Relaxed structures: amorphous Hf78Lu22 oxide

A learned potential made each cell by melting and quenching, and DFT then relaxed it at 0 K.

A cell of the glass, with its volume free (Hf27Lu8O66), relaxed in r2SCAN+rVV10:
101
Lattice="10.9679 0 0 0 10.9679 0 0 0 10.9679" pbc="T T T"
O 4.474 1.132 0.097
O 6.314 9.919 0.123
O 1.226 1.355 0.305
Hf 10.179 8.509 0.268
O 3.124 3.365 0.571
O 0.685 5.436 0.688
O 9.292 6.854 0.746
O 6.102 3.128 0.857
O 8.357 4.411 0.929
O 10.506 3.226 1.241
O 2.536 7.526 1.337
O 4.627 5.578 1.356
O 8.687 9.541 1.418
Hf 2.615 5.169 1.466
O 10.124 0.878 1.551
Hf 6.616 5.307 1.712
Hf 4.458 2.392 1.824
O 6.823 7.467 1.831
O 0.374 9.187 1.819
Hf 10.03 5.257 1.887
Lu 8.555 2.475 2.039
Lu 4.596 7.688 2.123
Lu 6.827 10.422 2.137
Hf 0.889 2.023 2.242
O 2.831 1.52 2.943
O 1.567 3.902 2.855
Hf 9.949 10.315 2.933
O 5.646 1.144 2.994
Hf 1.549 7.971 3.1
O 8.171 5.799 3.191
O 0.004 6.553 3.277
O 4.345 3.714 3.427
O 2.849 6.253 3.408
O 8.213 0.677 3.485
O 7.267 3.416 3.549
O 9.905 3.902 3.521
O 5.631 6.308 3.522
O 5.908 9.062 3.477
O 0.33 0.751 3.723
O 2.97 9.216 3.926
O 8.819 8.797 3.986
Hf 7.292 7.459 4.114
O 0.355 9.321 4.264
Lu 0.881 4.943 4.65
Hf 6.8 1.707 4.661
Hf 4.298 5.43 4.724
Hf 3.302 2.458 4.785
Hf 8.587 4.494 4.922
Hf 1.772 10.766 4.95
Hf 10.235 7.888 5.243
Lu 4.924 9.516 5.317
O 3.692 0.482 5.405
O 2.77 4.29 5.533
O 8.75 6.508 5.536
O 1.175 7.052 5.464
O 1.568 1.828 5.673
O 6.04 5.271 5.814
O 6.256 0.242 5.911
O 5.075 2.606 5.921
O 4.034 7.199 5.887
O 10.357 4.17 6.05
O 6.559 8.013 6.013
O 7.714 2.993 6.075
O 1.729 9.729 6.591
Hf 2.368 7.898 6.906
O 9.948 8.751 6.881
Hf 4.784 0.94 7.291
Lu 0.454 2.7 7.32
Hf 6.32 3.898 7.363
Hf 5.524 6.833 7.428
O 4.42 9.919 7.431
Lu 8.513 7.694 7.892
O 4.674 5.076 7.971
O 7.291 5.676 8.004
O 1.55 6.839 8.276
O 2.991 1.565 8.414
O 1.511 4.076 8.516
O 3.94 7.743 8.46
O 5.215 2.639 8.584
O 10.865 1.295 8.796
O 6.492 8.124 8.817
O 5.98 0.305 8.878
O 9.698 6.217 8.935
O 7.483 3.285 9.045
Lu 3.46 3.907 9.26
Hf 5.07 9.477 9.373
Hf 0.565 5.572 9.563
O 10.136 3.849 9.742
Hf 8.348 4.937 9.767
O 8.794 8.728 9.798
O 3.008 9.807 9.943
Hf 6.422 1.866 10.139
Hf 2.72 0.753 10.157
Hf 2.771 7.663 10.199
O 2.738 5.661 10.322
O 0.756 7.741 10.336
Hf 10.241 1.935 10.514
O 6.868 6.016 10.695
O 8.235 1.556 10.937
O 4.747 8.033 10.924
Hf 7.213 8.05 10.93

A cell of the glass, with its volume free (Hf27Lu8O66), relaxed in r2SCAN+rVV10:
101
Lattice="10.9028 0 0 0 10.9028 0 0 0 10.9028" pbc="T T T"
O 4.088 9.935 0.182
Lu 0.26 7.175 0.257
Hf 8.514 3.502 0.4
O 3.356 4.377 0.448
O 7.941 1.226 0.52
O 0.993 3.491 0.482
O 1.107 9.156 0.463
Hf 2.682 2.458 0.865
Hf 5.375 4.385 0.909
Lu 5.881 0.603 0.972
O 9.757 5.066 1.032
O 10.135 10.746 1.001
Hf 3.901 8.13 1.122
O 1.999 0.557 1.261
O 4.689 2.363 1.333
O 6.837 9.485 1.339
O 9.111 7.633 1.392
O 5.093 6.524 1.457
O 7.272 4.702 1.737
O 0.983 6.228 2.017
O 9.375 2.762 2.189
Hf 8.923 0.824 2.299
Hf 0.927 10.113 2.298
Lu 0.261 4.043 2.487
Hf 8.663 6.029 2.452
O 2.469 8.65 2.531
O 4.58 4.595 2.938
O 4.964 8.536 2.926
O 2.093 2.59 2.987
O 8.764 9.833 3.136
O 6.911 0.79 3.159
O 7.227 7.237 3.389
Hf 6.872 9.259 3.446
O 10.683 0.524 3.498
Hf 5.305 6.378 3.619
Hf 1.269 6.922 3.775
O 2.309 10.812 3.872
O 9.991 5.77 3.973
O 0.273 8.727 3.953
O 1.574 4.876 4.082
O 3.298 7.011 4.115
Hf 3.311 3.73 4.186
Hf 3.572 9.308 4.278
O 6.695 5.108 4.643
O 5.337 10.258 4.675
Hf 1.305 1.448 4.844
O 10.588 3.002 4.801
O 4.929 2.488 4.898
Hf 9.772 9.881 4.894
Hf 6.326 1.017 5.118
O 7.939 8.832 5.334
O 8.251 0.349 5.548
O 5.354 7.358 5.541
O 4.078 4.966 5.679
Lu 7.774 6.685 5.74
O 2.11 3.138 5.812
Hf 0.287 4.672 5.856
O 10.858 0.46 5.993
O 1.44 6.386 6.024
O 2.765 8.786 6.031
Hf 5.845 4.028 6.136
Hf 3.433 6.847 6.247
O 7.237 2.549 6.366
O 2.39 0.727 6.487
Lu 9.393 2.033 6.458
O 9.595 5.772 6.727
O 9.982 9.245 6.88
Lu 1.256 9.982 7.208
O 6.12 10.587 7.325
O 6.794 5.308 7.378
Hf 8.064 9.763 7.397
O 10.844 3.35 7.476
Lu 2.945 2.384 7.746
O 4.968 2.969 7.742
O 7.666 7.719 7.751
O 8.618 0.938 8.184
O 3.986 6.723 8.173
O 3.033 9.874 8.622
Lu 6.702 2.153 8.687
O 2.162 4.144 8.708
Hf 9.23 6.28 8.697
Hf 6.032 6.602 8.72
Hf 4.991 9.999 8.949
O 0.43 10.766 9.132
O 9.066 4.397 9.414
O 0.303 5.862 9.399
Hf 0.204 3.82 9.469
O 8.063 9.884 9.531
Hf 3.136 5.541 9.733
O 5.567 0.761 9.766
O 9.653 7.93 9.773
O 5.803 8.376 9.755
O 2.632 1.625 9.866
O 5.124 5.318 9.94
Hf 9.56 0.373 10.001
O 7.555 6.455 10.061
O 9.946 2.288 10.226
Hf 2.098 10.568 10.313
O 6.662 3.316 10.499
O 2.649 7.14 10.791
Hf 7.863 8.323 10.814

A cell of the glass, with its volume free (Hf28Lu8O68), relaxed in r2SCAN+rVV10:
104
Lattice="11.0117 0 0 0 11.0117 0 0 0 11.0117" pbc="T T T"
O 4.694 7.657 0.028
O 5.067 0.028 0.112
O 0.259 9.318 0.208
O 2.011 7.053 0.277
Hf 7.476 4.637 0.803
O 5.47 5.226 0.881
O 8.806 9.034 0.914
O 9.4 4.043 1.022
O 1.525 1.514 1.228
Hf 10.631 2.4 1.44
Hf 1.556 10.572 1.615
O 10.513 0.082 1.739
O 7.146 2.579 1.732
O 10.46 7.093 1.72
O 3.999 1.951 1.902
O 0.693 4.003 1.885
O 3.144 5.603 1.907
Hf 4.945 6.949 1.915
Hf 1.699 7.153 2.257
O 6.527 7.974 2.272
Lu 2.644 3.572 2.477
O 8.01 5.613 2.56
Hf 9.815 9.245 2.569
Lu 10.125 5.073 2.857
O 3.432 7.961 2.988
O 0.844 9.046 2.993
O 9.731 2.434 3.247
O 8.465 10.676 3.238
O 2.677 10.856 3.284
Hf 7.786 1.649 3.376
Hf 4.204 1.163 3.679
O 0.97 6.035 3.689
Hf 7.405 7.106 3.803
O 5.406 6.12 3.925
O 6.068 0.575 4.015
O 8.983 8.335 4.164
O 4.255 3.257 4.294
O 1.581 3.05 4.421
O 7.109 3.048 4.708
O 6.489 8.62 4.938
O 10.148 4.694 5.107
Lu 4.502 7.877 5.095
Lu 1.655 9.704 5.061
Hf 7.858 10.014 5.115
Hf 5.807 4.537 5.168
Lu 10.68 2.35 5.324
O 7.542 5.719 5.285
O 8.625 1.031 5.351
O 3.287 1.145 5.632
Hf 0.789 6.134 5.685
O 3.705 9.683 5.846
O 0.454 0.234 5.86
O 2.642 7.081 5.885
O 0.253 8.119 5.924
Hf 2.875 3.131 5.998
O 4.33 4.634 6.523
Hf 7.355 2.022 6.557
Hf 8.804 5.091 6.681
O 6.619 10.869 6.677
O 5.332 2.112 6.801
O 1.842 4.817 6.835
O 8.822 9.493 6.834
Hf 4.557 0.148 6.874
O 5.205 7.053 7.007
O 0.981 2.452 7.095
O 9.15 3.029 7.106
O 6.858 4.13 7.156
O 10.499 6.066 7.208
Hf 3.42 6.301 7.592
O 8.273 6.814 7.749
Hf 10.083 8.033 7.651
Hf 0.654 0.51 7.916
O 3.306 2.953 8.099
O 0.732 9.52 8.267
Hf 5.219 3.525 8.376
Hf 7.746 10.325 8.44
O 7.409 1.444 8.535
O 9.831 0.547 8.712
O 3.858 10.947 8.667
Hf 1.507 3.672 8.838
Lu 6.464 6.95 8.825
O 3.264 8.081 8.824
O 6.194 9.104 8.893
O 4.839 5.411 9.137
O 2.247 5.603 9.146
Hf 9.124 2.651 9.231
O 10.614 3.886 9.329
O 9.139 8.991 9.368
O 1.417 1.528 9.458
O 10.924 7.243 9.461
Hf 1.539 8.417 9.836
O 5.048 2.528 10.031
O 7.525 3.567 10.022
Hf 4.531 9.481 10.071
O 7.735 10.791 10.425
O 7.909 6.336 10.64
Lu 3.287 1.488 10.677
O 2.659 3.691 10.786
Hf 3.449 5.519 10.793
Hf 9.671 10.607 10.759
Lu 6.61 1.499 10.946
Hf 9.531 7.435 10.91
O 9.471 1.638 10.964
O 2.652 9.962 10.999

A cell of the glass, with its volume free (Hf28Lu8O68), relaxed in r2SCAN+rVV10:
104
Lattice="10.9685 0 0 0 10.9685 0 0 0 10.9685" pbc="T T T"
O 2.53 0.567 0.028
O 5.709 8.144 0.172
O 9.298 8.519 0.22
O 1.706 8.946 0.32
O 10.86 0.149 0.409
Hf 10.007 2.096 0.442
O 3.203 6.519 0.843
O 10.929 6.053 0.913
Hf 7.538 7.621 0.932
O 3.412 2.695 1.207
O 0.716 2.983 1.3
O 4.415 10.116 1.287
Hf 4.844 1.259 1.477
O 6.457 5.914 1.478
Hf 1.41 7.354 1.503
O 7.61 9.72 1.52
Lu 4.548 4.605 1.61
Hf 9.647 10.026 1.609
O 5.972 2.962 1.71
O 9.039 3.625 1.675
Lu 4.554 7.996 1.949
O 8.99 1.154 1.979
Lu 2.186 10.304 2.046
Hf 10.688 4.588 2.319
O 0.118 8.778 2.408
Hf 7.613 2.642 2.792
O 8.449 7.195 2.756
Hf 2.112 2.445 2.947
O 0.902 0.74 3.005
O 2.692 8.257 2.953
O 3.544 0.898 3.084
O 6.255 0.859 3.053
O 3.012 4.266 3.23
O 1.109 6.184 3.247
O 4.718 6.226 3.245
O 6.197 8.309 3.279
Hf 7.175 10.036 3.489
Hf 6.8 6.195 3.553
O 9.155 10.166 3.679
O 0.329 3.213 3.83
O 9.687 5.22 3.927
O 6.968 4.208 4.002
Lu 10.249 7.441 3.952
Lu 10.219 1.099 4.324
Hf 3.002 6.045 4.259
O 8.314 2.178 4.675
Lu 4.71 0.859 4.993
O 2.666 2.222 5.222
O 6.418 10.455 5.322
Hf 10.783 4.299 5.524
O 4.588 5.17 5.51
O 6.977 6.614 5.505
O 1.911 4.803 5.619
O 9.423 8.314 5.73
O 0.254 10.916 5.777
O 10.813 6.302 5.873
O 5.36 2.633 5.996
Hf 7.251 3.421 6.031
O 3.218 10.746 6.043
O 3.234 7.183 6.092
O 10.909 2.364 6.375
Hf 3.58 3.673 6.422
O 8.926 4.548 6.437
Hf 8.75 6.628 6.665
O 1.22 8.28 6.723
Hf 1.695 1.18 6.803
Hf 5.314 6.568 6.86
O 5.073 8.628 6.909
Hf 10.62 9.506 6.995
Hf 1.497 6.282 7.127
Hf 3.089 9.122 7.16
Hf 6.735 9.781 7.2
O 8.097 2.264 7.499
O 6.529 4.922 7.548
O 8.716 10.037 7.553
O 7.404 7.76 7.71
O 0.236 4.541 7.771
O 3.239 5.153 7.817
O 5.85 0.422 7.924
O 2.98 2.358 7.908
O 1.601 10.462 7.922
Hf 10.015 2.719 8.283
O 9.825 6.989 8.333
O 5.058 6.633 8.889
O 0.633 1.627 8.998
O 1.636 6.925 9.044
O 3.558 9.39 9.145
O 10.598 9.419 9.072
Hf 7.084 1.457 9.19
Hf 8.743 8.539 9.222
O 7.019 9.714 9.472
Hf 6.446 5.205 9.589
Lu 10.89 5.583 9.746
O 8.985 1.344 9.794
O 6.937 3.311 9.758
Hf 3.284 5.943 9.765
Hf 1.255 10.368 9.935
O 9.961 3.698 10.042
Lu 2.432 2.586 10.088
O 1.854 4.589 10.209
O 7.881 6.598 10.165
Hf 5.143 9.849 10.261
O 4.666 4.566 10.42
O 5.656 0.862 10.638

A cell of the glass, with its volume free (Hf28Lu8O68), relaxed in r2SCAN+rVV10:
104
Lattice="10.8863 0 0 0 10.8863 0 0 0 10.8863" pbc="T T T"
O 9.442 4.632 0.053
O 6.84 10.17 0.165
Hf 5.013 3.601 0.261
O 4.279 1.344 0.469
Hf 4.811 10.148 0.454
O 6.768 4.826 0.614
Hf 5.97 6.832 0.59
O 7.963 7.271 0.581
Hf 2.113 2.257 0.666
O 0.177 2.726 0.917
Hf 9.584 1.246 0.956
O 3.052 9.144 1.017
O 10.661 6.6 1.376
O 0.295 0.153 1.596
O 3.487 3.603 1.657
O 4.197 6.499 1.662
O 8.936 9.317 1.683
Hf 10.377 4.508 1.819
O 5.673 8.519 1.769
O 5.993 2.874 1.958
O 8.129 0.821 2.303
O 2.53 1.322 2.41
O 5.247 10.772 2.46
O 9.112 3.041 2.571
Hf 9.272 7.549 2.59
Hf 7.128 9.912 2.628
Hf 7.218 4.355 2.743
Hf 4.457 1.722 2.774
O 1.149 4.404 2.93
O 8.889 5.542 2.909
Hf 3.829 8.321 2.885
Lu 3.635 5.024 3.335
O 6.055 5.783 3.431
O 2.572 6.916 3.54
Lu 1.112 0.259 3.628
O 7.602 8.107 3.62
O 2.62 9.614 3.945
O 10.468 8.391 3.98
Hf 8.549 1.786 4.228
O 4.485 3.191 4.152
O 10.018 0.53 4.343
O 7.194 3.389 4.483
O 4.981 8.233 4.517
O 7.255 10.855 4.492
Hf 0.813 3.766 4.741
O 4.326 0.79 4.857
O 1.749 2.019 4.964
Lu 1.113 7.308 4.979
Hf 6.421 7.117 5.168
O 2.593 4.509 5.281
O 9.841 3.21 5.444
O 0.182 5.502 5.646
Lu 9.675 9.744 5.656
Hf 3.528 2.73 5.842
Hf 3.012 10.076 5.877
O 1.023 10.448 5.9
Hf 6.027 0.511 6.012
O 5.521 5.24 5.977
O 7.819 8.422 6.178
O 7.77 1.663 6.262
O 8.253 5.636 6.337
Hf 6.947 3.836 6.463
O 2.426 8.177 6.48
O 4.862 9.895 6.715
O 5.415 2.344 6.811
O 10.479 7.999 6.808
Hf 9.983 4.569 7.092
O 3.012 1.068 7.163
O 5.549 7.42 7.256
O 9.744 0.201 7.481
O 3.606 3.968 7.611
Hf 8.672 7.366 7.653
Lu 0.936 0.856 7.793
O 0.651 3.237 7.791
O 8.507 3.267 7.905
Hf 4.795 5.683 7.916
O 6.72 0.059 8.03
Hf 1.221 7.904 8.107
Hf 8.329 1.212 8.295
O 6.522 4.8 8.326
O 0.419 5.827 8.275
Hf 5.647 9.123 8.409
O 2.881 6.41 8.55
O 1.391 9.786 8.571
Hf 1.976 4.455 8.75
O 8.936 5.633 8.804
Lu 4.308 1.616 8.891
O 7.462 8.424 8.899
O 9.855 8.015 9.331
O 4.392 10.424 9.382
O 6.088 2.71 9.719
Hf 7.856 4.038 9.773
O 1.702 1.033 10
O 3.16 3.209 9.979
O 5.002 8.056 10.144
O 8.646 2.135 10.169
O 4.732 5.474 10.167
Hf 10.485 6.261 10.22
O 1.211 7.783 10.211
O 9.732 10.673 10.324
O 1.389 5.121 10.617
Hf 8.481 9.094 10.563
Lu 2.972 6.79 10.782
Lu 1.117 9.955 10.755

A cell of the glass, with its volume free (Hf28Lu8O68), relaxed in r2SCAN+rVV10:
104
Lattice="10.9579 0 0 0 10.9579 0 0 0 10.9579" pbc="T T T"
O 6.443 4.955 0.096
Hf 5.061 3.516 0.151
O 9.53 4.199 0.184
O 1.28 7.37 0.246
Hf 10.644 6.054 0.337
O 6.503 7.478 0.299
O 3.159 4.422 0.387
Hf 2.984 0.946 0.456
O 9.9 10.081 0.56
Lu 8.237 8.68 0.74
O 3.714 10.02 0.95
O 7.309 10.731 1.004
O 1.222 0.096 1.098
O 5.114 1.606 1.113
Hf 2.716 6.219 1.254
Lu 0.487 8.984 1.474
O 0.809 5.315 1.817
Hf 6.401 6.093 1.798
O 10.011 7.44 2.007
Hf 9.184 3.472 2.051
O 2.797 1.997 2.185
O 5.229 4.177 2.213
O 8.216 5.336 2.275
Hf 6.378 0.839 2.412
O 7.824 2.164 2.421
O 4.51 6.971 2.401
O 10.889 2.514 2.494
O 7.486 7.772 2.608
O 2.138 7.873 2.671
Hf 3.867 9.093 2.724
O 5.69 9.948 2.952
Lu 1.164 0.93 3.262
O 2.951 5.056 3.292
Hf 3.966 3.114 3.459
Lu 0.957 4.17 3.59
O 10.934 9.873 3.559
Hf 9.214 6.576 3.695
O 9.743 4.346 3.838
O 2.601 10.105 3.87
O 5.305 1.656 4.089
Hf 6.772 8.725 4.208
Hf 4.29 6.212 4.397
O 6.378 6.38 4.357
Hf 1.253 8.529 4.459
O 2.181 2.51 4.595
O 0.215 6.729 4.601
O 4.628 8.343 4.571
O 8.741 8.262 4.74
O 7.478 10.744 4.658
O 4.491 4.267 5.116
O 10.528 1.679 5.436
Lu 9.582 10.31 5.374
O 2.614 7.24 5.575
Hf 6.299 1.067 5.738
Hf 9.453 3.567 5.737
O 8.72 5.522 5.713
O 7.722 2.54 5.832
O 0.529 4.245 5.805
O 0.501 9.361 6.146
O 6.499 8.374 6.221
Hf 7.094 6.363 6.434
O 4.88 6.387 6.536
Hf 1.292 2.177 6.619
Hf 1.111 6.032 6.563
Hf 4.316 8.382 6.636
O 2.493 0.503 6.733
O 5.206 10.487 6.685
O 5.422 2.408 7.083
Hf 4.439 4.357 7.157
O 8.805 9.507 7.179
O 3.06 2.881 7.571
O 6.532 4.749 7.575
O 2.631 5.362 7.671
O 10.796 6.898 7.705
O 7.338 0.758 7.81
Hf 1.36 10.15 7.785
O 9.153 3.52 7.864
O 2.846 8.769 7.922
Hf 6.862 9.59 7.899
Hf 7.262 2.856 7.995
O 0.282 0.909 8.095
O 0.787 3.47 8.094
Lu 4.068 0.99 8.194
O 7.688 7.214 8.175
O 5.298 8.282 8.476
Hf 9.543 8.161 8.559
O 4.537 4.525 9.217
O 0.042 9.486 9.204
Hf 2.408 3.943 9.379
O 5.495 10.708 9.469
Hf 10.406 3.232 9.555
Lu 5.844 6.399 9.562
O 7.966 9.611 9.609
O 2.494 10.825 9.578
O 6.606 2.49 9.862
Lu 3.846 8.991 9.937
O 3.685 2.254 10.013
O 0.707 4.946 9.966
O 9.257 1.481 10.074
Hf 7.299 0.542 10.155
Hf 10.941 0.316 10.289
O 1.004 2.194 10.428
O 9.371 7.322 10.368
O 3.896 6.996 10.69
